Relaxed crystal structures

Cu2TiTeS2 (P-3m1), relaxed in r2SCAN:
{"group": "P-3m1", "cell": {"a": 3.708, "c": 19.499}, "sites": [["Cu", "2d", "1/3", "2/3", 0.0343], ["Te", "2d", "2/3", "1/3", 0.1026], ["Cu", "2d", "2/3", "1/3", 0.236], ["S", "2d", "1/3", "2/3", 0.2764], ["Ti", "2c", 0, 0, 0.3564], ["S", "2d", "2/3", "1/3", 0.4176]]}

Hg5Ta2Te2S2 (P-3m1), relaxed in r2SCAN:
{"group": "P-3m1", "cell": {"a": 3.511, "c": 27.485}, "sites": [["Hg", "1a", 0, 0, 0], ["Hg", "2d", "1/3", "2/3", 0.1008], ["Hg", "2d", "2/3", "1/3", 0.2004], ["Te", "2d", "1/3", "2/3", 0.3213], ["Ta", "2c", 0, 0, 0.3919], ["S", "2d", "1/3", "2/3", 0.4433]]}

Hg2TiTeS (P-3m1), relaxed in r2SCAN:
{"group": "P-3m1", "cell": {"a": 3.568, "c": 47.576}, "sites": [["Hg", "2d", "1/3", "2/3", 0.0286], ["Hg", "2c", 0, 0, 0.0858], ["Hg", "2d", "2/3", "1/3", 0.1429], ["Hg", "2d", "1/3", "2/3", 0.199], ["Te", "2d", "2/3", "1/3", 0.2654], ["Ti", "2c", 0, 0, 0.3034], ["Te", "2d", "1/3", "2/3", 0.3413], ["S", "2d", "2/3", "1/3", 0.4103], ["Ti", "2c", 0, 0, 0.4388], ["S", "2d", "1/3", "2/3", 0.4669]]}

Hg4Ti2Te3S (P-3m1), relaxed in r2SCAN:
{"group": "P-3m1", "cell": {"a": 3.704, "c": 89.399}, "sites": [["Hg", "2d", "1/3", "2/3", 0.0122], ["Hg", "2c", 0, 0, 0.0365], ["Hg", "2d", "2/3", "1/3", 0.0606], ["Hg", "2d", "1/3", "2/3", 0.0847], ["Hg", "2c", 0, 0, 0.1088], ["Hg", "2d", "2/3", "1/3", 0.1334], ["Hg", "2d", "1/3", "2/3", 0.1588], ["Hg", "2c", 0, 0, 0.1856], ["Te", "2d", "2/3", "1/3", 0.2203], ["Ti", "2c", 0, 0, 0.2398], ["Te", "2d", "1/3", "2/3", 0.2592], ["Te", "2d", "2/3", "1/3", 0.2991], ["Ti", "2c", 0, 0, 0.3185], ["Te", "2d", "1/3", "2/3", 0.338], ["Te", "2d", "2/3", "1/3", 0.3781], ["Ti", "2c", 0, 0, 0.3976], ["Te", "2d", "1/3", "2/3", 0.4171], ["S", "2d", "2/3", "1/3", 0.4537], ["Ti", "2c", 0, 0, 0.4682], ["S", "2d", "1/3", "2/3", 0.4824]]}

Hg4Ti2Te3S (P-3m1), relaxed in r2SCAN:
{"group": "P-3m1", "cell": {"a": 3.683, "c": 96.554}, "sites": [["Hg", "2d", "1/3", "2/3", 0.0113], ["Hg", "2c", 0, 0, 0.0339], ["Hg", "2d", "2/3", "1/3", 0.0567], ["Hg", "2d", "1/3", "2/3", 0.0801], ["Hg", "2c", 0, 0, 0.1043], ["Hg", "2d", "2/3", "1/3", 0.1295], ["Te", "2d", "1/3", "2/3", 0.1606], ["Ti", "2c", 0, 0, 0.1787], ["Te", "2d", "2/3", "1/3", 0.1968], ["Hg", "2d", "2/3", "1/3", 0.2351], ["Te", "2d", "2/3", "1/3", 0.2736], ["Ti", "2c", 0, 0, 0.2917], ["Te", "2d", "1/3", "2/3", 0.3098], ["Hg", "2d", "1/3", "2/3", 0.3483], ["Te", "2d", "1/3", "2/3", 0.3867], ["Ti", "2c", 0, 0, 0.4049], ["Te", "2d", "2/3", "1/3", 0.423], ["S", "2d", "1/3", "2/3", 0.4568], ["Ti", "2c", 0, 0, 0.4704], ["S", "2d", "2/3", "1/3", 0.4837]]}

Hg4Ti2Te3S (P-3m1), relaxed in r2SCAN:
{"group": "P-3m1", "cell": {"a": 3.687, "c": 91.998}, "sites": [["Hg", "2d", "1/3", "2/3", 0.0119], ["Hg", "2c", 0, 0, 0.0357], ["Hg", "2d", "2/3", "1/3", 0.0598], ["Hg", "2d", "1/3", "2/3", 0.0843], ["Hg", "2c", 0, 0, 0.1095], ["Hg", "2d", "2/3", "1/3", 0.1356], ["Hg", "2d", "1/3", "2/3", 0.1621], ["Te", "2d", "2/3", "1/3", 0.1944], ["Ti", "2c", 0, 0, 0.2134], ["Te", "2d", "1/3", "2/3", 0.2324], ["Te", "2d", "2/3", "1/3", 0.2712], ["Ti", "2c", 0, 0, 0.2902], ["Te", "2d", "1/3", "2/3", 0.3093], ["Hg", "2c", 0, 0, 0.3452], ["Te", "2d", "2/3", "1/3", 0.381], ["Ti", "2c", 0, 0, 0.4001], ["Te", "2d", "1/3", "2/3", 0.4191], ["S", "2d", "2/3", "1/3", 0.4547], ["Ti", "2c", 0, 0, 0.4689], ["S", "2d", "1/3", "2/3", 0.4828]]}

Hg4Ti2Te3S (P3m1), no spin, relaxed in r2SCAN:
{"group": "P3m1", "cell": {"a": 3.706, "c": 89.167}, "sites": [["Hg", "1b", "1/3", "2/3", 0.0122], ["Hg", "1a", 0, 0, 0.0366], ["Hg", "1c", "2/3", "1/3", 0.0609], ["Hg", "1b", "1/3", "2/3", 0.085], ["Hg", "1a", 0, 0, 0.1091], ["Hg", "1c", "2/3", "1/3", 0.1335], ["Hg", "1b", "1/3", "2/3", 0.1586], ["Hg", "1a", 0, 0, 0.1849], ["Te", "1c", "2/3", "1/3", 0.2177], ["Ti", "1b", "1/3", "2/3", 0.2372], ["Te", "1a", 0, 0, 0.2566], ["Te", "1c", "2/3", "1/3", 0.2965], ["Ti", "1b", "1/3", "2/3", 0.316], ["Te", "1a", 0, 0, 0.3355], ["Te", "1c", "2/3", "1/3", 0.3757], ["Ti", "1b", "1/3", "2/3", 0.3952], ["Te", "1a", 0, 0, 0.4147], ["Te", "1c", "2/3", "1/3", 0.4549], ["Ti", "1b", "1/3", "2/3", 0.4745], ["Te", "1a", 0, 0, 0.494], ["S", "1c", "2/3", "1/3", 0.5307], ["Ti", "1b", "1/3", "2/3", 0.5452], ["S", "1a", 0, 0, 0.5595], ["S", "1c", "2/3", "1/3", 0.5958], ["Ti", "1a", 0, 0, 0.61], ["S", "1b", "1/3", "2/3", 0.6246], ["Te", "1c", "2/3", "1/3", 0.6613], ["Ti", "1a", 0, 0, 0.6807], ["Te", "1b", "1/3", "2/3", 0.7003], ["Te", "1c", "2/3", "1/3", 0.7402], ["Ti", "1a", 0, 0, 0.7596], ["Te", "1b", "1/3", "2/3", 0.7792], ["Hg", "1a", 0, 0, 0.814], ["Hg", "1c", "2/3", "1/3", 0.8408], ["Hg", "1b", "1/3", "2/3", 0.8663], ["Hg", "1a", 0, 0, 0.891], ["Hg", "1c", "2/3", "1/3", 0.9152], ["Hg", "1b", "1/3", "2/3", 0.9392], ["Hg", "1a", 0, 0, 0.9634], ["Hg", "1c", "2/3", "1/3", 0.9878]]}

Cu2Hg5Ti4Te6S2 (P-3m1), relaxed in r2SCAN:
{"group": "P-3m1", "cell": {"a": 3.82, "c": 73.223}, "sites": [["Hg", "2d", "1/3", "2/3", 0.014], ["Hg", "2c", 0, 0, 0.0422], ["Hg", "2d", "2/3", "1/3", 0.071], ["Hg", "2d", "1/3", "2/3", 0.1007], ["Hg", "2c", 0, 0, 0.1319], ["Te", "2d", "2/3", "1/3", 0.1712], ["Ti", "2d", "1/3", "2/3", 0.1941], ["Te", "2c", 0, 0, 0.2177], ["Cu", "2d", "1/3", "2/3", 0.2395], ["Te", "2d", "2/3", "1/3", 0.2619], ["Ti", "2d", "1/3", "2/3", 0.2852], ["Te", "2c", 0, 0, 0.3086], ["Cu", "2d", "1/3", "2/3", 0.331], ["Te", "2d", "2/3", "1/3", 0.3528], ["Ti", "2d", "1/3", "2/3", 0.3766], ["Te", "2c", 0, 0, 0.3993], ["S", "2d", "2/3", "1/3", 0.4449], ["Ti", "2c", 0, 0, 0.4619], ["S", "2d", "1/3", "2/3", 0.4784]]}
